Relaxed surfaces of LiTi3O4 (P-31m)

Miller indices refer to the conventional cell with roughly a = 5.1 Å, c = 7.1 Å. A slab's termination, or an adsorbate's site, needn't be the most stable one. Unless it was free, the lattice is the bulk crystal's, which may come from another functional.

A (0001) slab (4 Li, 16 O and 12 Ti atoms, net moment 8 μB), relaxed in r2SCAN:
32
Lattice="5.1528 0 0 -2.5764 4.4624 0 0 0 29.1012" pbc="T T F"
Li 2.576 1.487 7.711
O 3.399 0.054 8.694
O 0.923 1.492 8.694
O 3.407 2.917 8.694
Ti -0.759 1.402 9.737
Ti 1.742 3.104 9.737
Ti -0.983 4.419 9.737
O 2.576 1.487 10.951
O 0 2.975 10.952
Ti 3.562 0.005 12.159
Ti 0.799 1.375 12.159
Ti 3.368 3.082 12.159
O -0.886 1.538 13.203
O 1.688 2.926 13.203
O -0.801 4.461 13.203
Li 0 2.975 14.548
Li 2.576 1.487 14.553
O 3.378 0.001 15.899
O 0.889 1.537 15.899
O 3.463 2.925 15.899
Ti -0.791 1.38 16.942
Ti 1.777 3.087 16.942
Ti -0.986 4.458 16.942
O 2.576 1.487 18.15
O 0 2.975 18.15
Ti 3.559 0.044 19.364
Ti 0.835 1.358 19.364
Ti 3.335 3.06 19.364
O -0.83 1.545 20.407
O 1.653 2.971 20.407
O -0.823 4.409 20.407
Li 0 2.975 21.39

A (0001) slab with H added as an adsorbate (1 H, 12 Li, 48 O and 36 Ti atoms, net moment 21 μB), relaxed in r2SCAN with the first 51 atoms held:
97
Lattice="0 8.9249 0 -7.7292 4.4624 0 0 0 29.1012" pbc="T T F"
Li -2.576 1.487 6.461
Li -5.153 5.95 6.461
Li 0 5.95 6.461
O -1.746 2.917 7.444
O -4.33 4.516 7.444
O -6.806 5.954 7.444
O -1.653 5.954 7.444
O -4.322 7.38 7.444
O -6.906 8.978 7.444
O -1.753 8.978 7.444
O -4.23 10.417 7.444
O -6.899 11.842 7.444
Ti -0.759 1.402 8.487
Ti -3.411 3.104 8.487
Ti -6.135 4.419 8.487
Ti -0.983 4.419 8.487
Ti -3.335 5.865 8.487
Ti -5.988 7.567 8.487
Ti -0.835 7.567 8.487
Ti -3.559 8.881 8.487
Ti -5.912 10.327 8.487
O -2.576 1.487 9.701
O -5.153 2.975 9.702
O 0 2.975 9.702
O -5.153 5.95 9.701
O 0 5.95 9.701
O -2.576 7.437 9.702
Ti -1.785 3.082 10.909
Ti -4.167 4.467 10.909
Ti -6.93 5.838 10.909
Ti -1.777 5.838 10.909
Ti -4.361 7.545 10.909
Ti -6.744 8.93 10.909
Ti -1.591 8.93 10.909
Ti -4.353 10.3 10.909
Ti -6.938 12.007 10.909
O -0.886 1.538 11.953
O -3.465 2.926 11.953
O -5.954 4.461 11.953
O -0.801 4.461 11.953
O -3.463 6 11.953
O -6.041 7.388 11.953
O -0.889 7.388 11.953
O -3.378 8.924 11.953
O -6.039 10.463 11.953
Li -2.576 1.487 13.303
Li -5.153 2.975 13.298
Li 0 2.975 13.298
Li -5.153 5.95 13.303
Li 0 5.95 13.303
Li -2.576 7.437 13.298
O -1.697 2.907 14.614
O -6.957 8.931 14.62
O -1.731 8.924 14.646
O -4.246 10.433 14.593
O -4.354 4.468 14.741
O -6.813 6.002 14.676
O -1.68 6.044 14.693
O -4.221 7.374 14.659
O -6.827 11.872 14.68
Ti -0.772 1.403 15.64
Ti -3.357 3.052 15.641
Ti -3.513 8.923 15.646
Ti -1.045 4.467 15.701
Ti -5.927 7.595 15.662
Ti -0.753 7.561 15.742
Ti -5.945 10.281 15.655
Ti -6.101 4.449 15.78
Ti -3.322 5.822 15.757
O -5.148 11.805 16.85
O -2.555 1.502 16.868
O -5.151 6.041 16.884
O -2.556 7.421 16.947
O -7.723 7.467 16.882
O -7.717 10.421 16.935
Ti -4.332 10.234 18.001
Ti -1.873 3.148 18.092
Ti -6.886 5.854 18.052
Ti -4.355 7.558 18.149
Ti -6.722 8.97 18.13
Ti -1.528 9.003 18.077
Ti -1.736 5.806 18.214
Ti -6.88 11.954 18.184
O -0.802 1.571 19.101
O -5.903 4.472 19.123
O -6.061 7.412 19.143
O -3.341 8.926 19.145
O -3.438 2.785 19.209
O -0.793 4.408 19.201
O -0.832 7.484 19.157
O -5.935 10.42 19.187
Ti -4.1 4.527 19.467
O -3.288 6.193 19.452
Li -7.722 7.408 20.13
Li -2.404 7.658 20.218
Li -4.68 11.027 20.503
H -4.261 3.983 21.195

A (0001) slab with H added as an adsorbate (1 H, 12 Li, 48 O and 36 Ti atoms, net moment 19 μB), relaxed in r2SCAN with the first 51 atoms held:
97
Lattice="0 8.9249 0 -7.7292 4.4624 0 0 0 29.1012" pbc="T T F"
Li -2.576 1.487 6.461
Li -5.153 5.95 6.461
Li 0 5.95 6.461
O -1.746 2.917 7.444
O -4.33 4.516 7.444
O -6.806 5.954 7.444
O -1.653 5.954 7.444
O -4.322 7.38 7.444
O -6.906 8.978 7.444
O -1.753 8.978 7.444
O -4.23 10.417 7.444
O -6.899 11.842 7.444
Ti -0.759 1.402 8.487
Ti -3.411 3.104 8.487
Ti -6.135 4.419 8.487
Ti -0.983 4.419 8.487
Ti -3.335 5.865 8.487
Ti -5.988 7.567 8.487
Ti -0.835 7.567 8.487
Ti -3.559 8.881 8.487
Ti -5.912 10.327 8.487
O -2.576 1.487 9.701
O -5.153 2.975 9.702
O 0 2.975 9.702
O -5.153 5.95 9.701
O 0 5.95 9.701
O -2.576 7.437 9.702
Ti -1.785 3.082 10.909
Ti -4.167 4.467 10.909
Ti -6.93 5.838 10.909
Ti -1.777 5.838 10.909
Ti -4.361 7.545 10.909
Ti -6.744 8.93 10.909
Ti -1.591 8.93 10.909
Ti -4.353 10.3 10.909
Ti -6.938 12.007 10.909
O -0.886 1.538 11.953
O -3.465 2.926 11.953
O -5.954 4.461 11.953
O -0.801 4.461 11.953
O -3.463 6 11.953
O -6.041 7.388 11.953
O -0.889 7.388 11.953
O -3.378 8.924 11.953
O -6.039 10.463 11.953
Li -2.576 1.487 13.303
Li -5.153 2.975 13.298
Li 0 2.975 13.298
Li -5.153 5.95 13.303
Li 0 5.95 13.303
Li -2.576 7.437 13.298
O -1.694 2.93 14.635
O -4.345 4.464 14.635
O -6.818 6.029 14.645
O -1.691 5.993 14.635
O -1.812 8.931 14.645
O -6.828 11.815 14.645
O -4.266 7.388 14.666
O -6.927 8.925 14.666
O -4.265 10.461 14.666
Ti -0.78 1.36 15.675
Ti -3.369 3.093 15.68
Ti -6.161 4.458 15.675
Ti -0.995 4.461 15.68
Ti -3.366 5.833 15.68
Ti -5.956 7.549 15.694
Ti -0.788 7.569 15.675
Ti -3.559 8.917 15.694
Ti -5.942 10.309 15.694
H 0 0 16.921
O -5.147 2.975 16.901
O -0.003 2.98 16.901
O -5.147 5.957 16.902
O -2.579 7.433 16.901
O -7.726 10.404 16.902
O -2.585 10.414 16.902
Ti -1.808 3.048 18.122
Ti -4.185 4.505 18.122
Ti -6.912 5.79 18.131
Ti -1.735 5.835 18.122
Ti -4.411 7.522 18.138
Ti -6.739 8.984 18.138
Ti -1.558 8.968 18.131
Ti -4.308 10.269 18.138
Ti -6.988 12.016 18.131
O -3.495 2.971 19.143
O -0.826 4.413 19.143
O -3.409 6.003 19.143
O -0.853 1.573 19.179
O -5.941 4.415 19.179
O -6.08 7.445 19.176
O -0.936 7.4 19.179
O -3.407 8.862 19.176
O -5.971 10.468 19.176
Li -5.152 2.974 20.149
Li 0.001 2.976 20.149
Li -2.578 7.437 20.149

A (0001) slab (12 Li, 48 O and 36 Ti atoms, net moment 21.9 μB), relaxed in r2SCAN with the first 51 atoms held:
96
Lattice="0 8.9249 0 -7.7292 4.4624 0 0 0 29.1012" pbc="T T F"
Li -2.576 1.487 6.461
Li -5.153 5.95 6.461
Li 0 5.95 6.461
O -1.746 2.917 7.444
O -4.33 4.516 7.444
O -6.806 5.954 7.444
O -1.653 5.954 7.444
O -4.322 7.38 7.444
O -6.906 8.978 7.444
O -1.753 8.978 7.444
O -4.23 10.417 7.444
O -6.899 11.842 7.444
Ti -0.759 1.402 8.487
Ti -3.411 3.104 8.487
Ti -6.135 4.419 8.487
Ti -0.983 4.419 8.487
Ti -3.335 5.865 8.487
Ti -5.988 7.567 8.487
Ti -0.835 7.567 8.487
Ti -3.559 8.881 8.487
Ti -5.912 10.327 8.487
O -2.576 1.487 9.701
O -5.153 2.975 9.702
O 0 2.975 9.702
O -5.153 5.95 9.701
O 0 5.95 9.701
O -2.576 7.437 9.702
Ti -1.785 3.082 10.909
Ti -4.167 4.467 10.909
Ti -6.93 5.838 10.909
Ti -1.777 5.838 10.909
Ti -4.361 7.545 10.909
Ti -6.744 8.93 10.909
Ti -1.591 8.93 10.909
Ti -4.353 10.3 10.909
Ti -6.938 12.007 10.909
O -0.886 1.538 11.953
O -3.465 2.926 11.953
O -5.954 4.461 11.953
O -0.801 4.461 11.953
O -3.463 6 11.953
O -6.041 7.388 11.953
O -0.889 7.388 11.953
O -3.378 8.924 11.953
O -6.039 10.463 11.953
Li -2.576 1.487 13.303
Li -5.153 2.975 13.298
Li 0 2.975 13.298
Li -5.153 5.95 13.303
Li 0 5.95 13.303
Li -2.576 7.437 13.298
O -1.686 2.902 14.609
O -6.949 8.923 14.632
O -1.728 8.916 14.647
O -4.244 10.452 14.569
O -4.353 4.465 14.749
O -6.81 5.997 14.68
O -1.683 6.036 14.704
O -4.218 7.367 14.676
O -6.838 11.881 14.677
Ti -0.778 1.39 15.646
Ti -3.352 3.041 15.644
Ti -5.927 10.295 15.631
Ti -1.04 4.45 15.7
Ti -5.921 7.58 15.663
Ti -0.766 7.556 15.747
Ti -3.523 8.933 15.672
Ti -6.105 4.438 15.783
Ti -3.326 5.813 15.766
O -5.166 11.822 16.848
O -2.54 1.491 16.868
O -5.151 6.032 16.9
O -7.717 7.455 16.885
O -7.714 10.413 16.933
O -2.555 7.41 16.966
Ti -4.349 10.232 17.905
Ti -1.842 3.114 18.091
Ti -6.882 5.822 18.074
Ti -6.723 8.949 18.113
Ti -1.547 8.993 18.094
Ti -1.728 5.782 18.206
Ti -4.342 7.541 18.167
Ti -6.875 11.93 18.225
O -0.799 1.558 19.118
O -6.052 7.405 19.149
O -0.781 4.393 19.201
O -5.979 4.451 19.19
O -0.841 7.458 19.162
O -3.384 8.936 19.228
O -5.903 10.374 19.165
O -3.406 2.752 19.256
Ti -4.098 4.481 19.306
O -3.282 6.162 19.428
Li -7.709 7.403 20.129
Li -2.403 7.595 20.212
Li -4.281 10.317 20.301
